Relaxed structures: Fm-3m Ag(110) on C2/c SrGa4O7(110)

8 cells of Ag(110) on 2 of SrGa4O7(110), with [1-10] along [001]; the film is strained by +0.7% and −4.4% in the plane and +2.6% along its normal. The learned potential PET-MAD placed the film on the substrate, for up to three pairs of terminations. DFT then relaxed up to 6 Å on each side of the interface, with the rest of the substrate held and the rest of the film rigid, and the same atoms of each slab alone.

The strained slab of Fm-3m Ag(110) alone (Ag64), relaxed in r2SCAN+rVV10:
64
Lattice="5.7054 0 0 2.0607 15.8983 0 0 0 24" pbc="T T F"
Ag 1.793 0.471 6.884
Ag 4.646 0.47 6.883
Ag 1.595 4.446 6.877
Ag 4.448 4.447 6.876
Ag 1.397 8.424 6.882
Ag 4.249 8.424 6.882
Ag 4.051 12.399 6.884
Ag 6.904 12.4 6.883
Ag 3.122 2.462 8.271
Ag 5.972 2.461 8.272
Ag 2.925 6.432 8.271
Ag 5.778 6.433 8.27
Ag 2.725 10.41 8.277
Ag 5.578 10.41 8.273
Ag 2.529 14.382 8.281
Ag 5.38 14.382 8.279
Ag 1.793 0.476 9.795
Ag 4.645 0.475 9.796
Ag 1.594 4.448 9.793
Ag 4.447 4.448 9.793
Ag 1.397 8.419 9.794
Ag 4.25 8.419 9.793
Ag 4.052 12.394 9.799
Ag 6.904 12.392 9.797
Ag 3.118 2.462 11.262
Ag 5.971 2.461 11.262
Ag 2.921 6.434 11.262
Ag 5.774 6.433 11.262
Ag 2.723 10.405 11.261
Ag 5.575 10.405 11.262
Ag 2.524 14.385 11.261
Ag 5.377 14.384 11.262
Ag 1.789 0.471 12.746
Ag 4.642 0.471 12.746
Ag 1.591 4.446 12.746
Ag 4.444 4.446 12.746
Ag 1.393 8.421 12.746
Ag 4.246 8.421 12.746
Ag 4.048 12.395 12.746
Ag 6.9 12.395 12.746
Ag 3.12 2.457 14.216
Ag 5.972 2.457 14.216
Ag 2.922 6.431 14.216
Ag 5.774 6.431 14.216
Ag 2.724 10.406 14.216
Ag 5.576 10.406 14.216
Ag 2.526 14.38 14.216
Ag 5.378 14.38 14.216
Ag 1.792 0.47 15.732
Ag 4.645 0.47 15.732
Ag 1.594 4.445 15.732
Ag 4.447 4.445 15.732
Ag 1.396 8.42 15.732
Ag 4.248 8.42 15.732
Ag 4.051 12.394 15.732
Ag 6.903 12.394 15.732
Ag 3.116 2.458 17.124
Ag 5.969 2.458 17.124
Ag 2.918 6.433 17.124
Ag 5.771 6.433 17.124
Ag 2.72 10.407 17.124
Ag 5.573 10.407 17.124
Ag 2.522 14.382 17.124
Ag 5.375 14.382 17.124
